Relaxed crystal structures

NiAlO(AsO4) (Pnma), relaxed in r2SCAN+U:
{"group": "Pnma", "cell": {"a": 7.131, "b": 6.397, "c": 7.548}, "sites": [["Ni", "4a", 0, 0, 0], ["Al", "4c", 0.3538, 0.25, 0.2243], ["As", "4c", 0.3834, 0.75, 0.1291], ["O", "4c", 0.1026, 0.25, 0.1616], ["O", "4c", 0.8115, 0.25, 0.0005], ["O", "4c", 0.4231, 0.25, -0.009], ["O", "8d", 0.8676, 0.9575, 0.2359]]}

NiAlO(AsO4) (P-1), relaxed in r2SCAN+U:
{"group": "P-1", "cell": {"a": 7.321, "b": 8.181, "c": 5.812, "alpha": 89.27, "beta": 101.44, "gamma": 105.31}, "sites": [["Al", "2i", 0.3126, 0.703, 0.4613], ["Ni", "2i", 0.2884, 0.7003, 0.9536], ["Al", "2i", 0.0909, 0.3902, 0.6456], ["Ni", "2i", 0.1052, 0.9168, 0.1639], ["As", "2i", 0.3046, 0.0686, 0.706], ["As", "2i", 0.2889, 0.3344, 0.195], ["O", "2i", 0.1032, 0.1594, 0.1485], ["O", "2i", 0.1165, 0.6795, 0.2015], ["O", "2i", 0.2788, 0.4472, 0.9486], ["O", "2i", 0.2983, 0.9542, 0.9462], ["O", "2i", 0.1185, 0.1621, 0.6538], ["O", "2i", 0.1178, 0.6233, 0.6299], ["O", "2i", 0.2835, 0.4513, 0.4334], ["O", "2i", 0.2976, 0.9392, 0.4796], ["O", "2i", 0.5015, 0.2782, 0.2594], ["O", "2i", 0.5075, 0.2343, 0.7352]]}

NiAlO(AsO4) (C2/c), relaxed in r2SCAN+U:
{"group": "C2/c", "cell": {"a": 7.576, "b": 7.622, "c": 7.064, "beta": 122.18}, "sites": [["Al", "4a", 0, 0, 0], ["Ni", "4d", 0.25, 0.25, 0.5], ["As", "4e", 0, 0.6248, 0.25], ["O", "4e", 0, 0.0892, 0.25], ["O", "8f", 0.2956, -0.0116, 0.146], ["O", "8f", 0.0134, 0.7528, 0.0648]]}

NiAlO(AsO4) (P-1), relaxed in r2SCAN+U:
{"group": "P-1", "cell": {"a": 7.452, "b": 8.259, "c": 5.726, "alpha": 89.34, "beta": 100.87, "gamma": 106.35}, "sites": [["Ni", "2i", 0.323, 0.7009, 0.4604], ["Ni", "2i", 0.2929, 0.6964, 0.95], ["Al", "2i", 0.0805, 0.3898, 0.6381], ["Al", "2i", 0.1127, 0.9137, 0.1638], ["As", "2i", 0.2917, 0.0707, 0.7055], ["As", "2i", 0.2819, 0.3251, 0.1867], ["O", "2i", 0.0989, 0.1362, 0.126], ["O", "2i", 0.1114, 0.6962, 0.1849], ["O", "2i", 0.2664, 0.4415, 0.9438], ["O", "2i", 0.2805, 0.9451, 0.9419], ["O", "2i", 0.098, 0.1505, 0.6637], ["O", "2i", 0.1107, 0.6194, 0.6372], ["O", "2i", 0.2693, 0.4285, 0.4326], ["O", "2i", 0.2859, 0.9582, 0.459], ["O", "2i", 0.4856, 0.2707, 0.2374], ["O", "2i", 0.4902, 0.2324, 0.7554]]}

Ni5Al6O8(AsO4)4 (C2/m), relaxed in r2SCAN+U:
{"group": "C2/m", "cell": {"a": 8.075, "b": 17.197, "c": 5.637, "beta": 90.61}, "sites": [["Ni", "4g", 0.5, 0.1699, 0], ["Ni", "4h", 0.5, 0.1705, 0.5], ["Ni", "2a", 0, 0, 0], ["Al", "8j", 0.2501, 0.4194, 0.2642], ["Al", "4i", 0.3836, 0, 0.2502], ["As", "8j", 0.1255, 0.1631, 0.2457], ["O", "4i", 0.2508, 0, 0.977], ["O", "4i", 0.2613, 0, 0.5139], ["O", "8j", 0.2477, 0.1566, 0.0035], ["O", "8j", 0.2469, 0.1578, 0.4935], ["O", "8j", -0.0108, 0.0871, 0.246], ["O", "8j", 0.0189, 0.2464, 0.2495], ["O", "8j", 0.5177, 0.085, 0.2484]]}

Ni2Al2O2(AsO3)(AsO4) (P-1), relaxed in r2SCAN+U:
{"group": "P-1", "cell": {"a": 7.358, "b": 8.097, "c": 5.914, "alpha": 88.71, "beta": 103.12, "gamma": 103.83}, "sites": [["Al", "2i", 0.3285, 0.7334, 0.473], ["Ni", "2i", 0.3088, 0.6968, 0.9506], ["Al", "2i", 0.0681, 0.3933, 0.6847], ["Ni", "2i", 0.1111, 0.9189, 0.1532], ["As", "2i", 0.2951, 0.0765, 0.7057], ["As", "2i", 0.2761, 0.3461, 0.22], ["O", "2i", 0.1045, 0.1577, 0.1308], ["O", "2i", 0.1426, 0.6793, 0.199], ["O", "2i", 0.2668, 0.4408, 0.9447], ["O", "2i", 0.2976, 0.9526, 0.9356], ["O", "2i", 0.1073, 0.1712, 0.6441], ["O", "2i", 0.1294, 0.617, 0.6087], ["O", "2i", 0.2955, 0.9512, 0.4792], ["O", "2i", 0.4994, 0.2807, 0.2601], ["O", "2i", 0.498, 0.2362, 0.7262]]}

Ni2Al2O2(AsO3)(AsO4) (P21/m), relaxed in r2SCAN+U:
{"group": "P2_1/m", "cell": {"a": 7.083, "b": 6.351, "c": 7.501, "beta": 90.55}, "sites": [["Ni", "2a", 0, 0, 0], ["Ni", "2d", 0.5, 0, 0.5], ["Al", "2e", 0.3463, 0.25, 0.2442], ["Al", "2e", 0.8462, 0.25, 0.2651], ["As", "2e", 0.5826, 0.25, 0.8938], ["As", "2e", 0.1097, 0.25, 0.628], ["O", "2e", 0.1114, 0.25, 0.1514], ["O", "2e", 0.5994, 0.25, 0.3389], ["O", "2e", 0.8048, 0.25, 0.0067], ["O", "2e", 0.3065, 0.25, 0.4989], ["O", "2e", 0.9188, 0.25, 0.502], ["O", "4f", 0.6271, 0.0426, 0.7468], ["O", "4f", 0.134, 0.044, 0.7653]]}

Ni4Al4O4(AsO3)(AsO4)3 (P1), relaxed in r2SCAN+U:
{"group": "P1", "cell": {"a": 7.328, "b": 8.164, "c": 5.852, "alpha": 88.97, "beta": 102.24, "gamma": 104.71}, "sites": [["Al", "1a", 0.325, 0.73, 0.471], ["Ni", "1a", 0.3019, 0.6916, 0.9587], ["Al", "1a", 0.0821, 0.3865, 0.6826], ["Ni", "1a", 0.1137, 0.9164, 0.1605], ["As", "1a", 0.3061, 0.0738, 0.7131], ["As", "1a", 0.2874, 0.3414, 0.2222], ["O", "1a", 0.1131, 0.1532, 0.1294], ["O", "1a", 0.1319, 0.6765, 0.2079], ["O", "1a", 0.279, 0.4398, 0.9469], ["O", "1a", 0.3022, 0.9476, 0.9411], ["O", "1a", 0.118, 0.1656, 0.6463], ["O", "1a", 0.1354, 0.6147, 0.6234], ["O", "1a", 0.3011, 0.9469, 0.4844], ["O", "1a", 0.5072, 0.2733, 0.2593], ["O", "1a", 0.5076, 0.2361, 0.7357], ["Al", "1a", 0.6855, 0.2917, 0.5347], ["Ni", "1a", 0.7063, 0.2942, 0.0538], ["Al", "1a", 0.9201, 0.6032, 0.3505], ["Ni", "1a", 0.8985, 0.0806, 0.8432], ["As", "1a", 0.706, 0.9289, 0.2995], ["As", "1a", 0.7209, 0.662, 0.8049], ["O", "1a", 0.9043, 0.8366, 0.8493], ["O", "1a", 0.8741, 0.3166, 0.808], ["O", "1a", 0.7324, 0.5516, 0.0533], ["O", "1a", 0.7058, 0.0408, 0.0577], ["O", "1a", 0.8916, 0.833, 0.3459], ["O", "1a", 0.8921, 0.3725, 0.3824], ["O", "1a", 0.7236, 0.5472, 0.5666], ["O", "1a", 0.7083, 0.0557, 0.525], ["O", "1a", 0.5041, 0.7141, 0.7406], ["O", "1a", 0.5007, 0.7663, 0.2746]]}
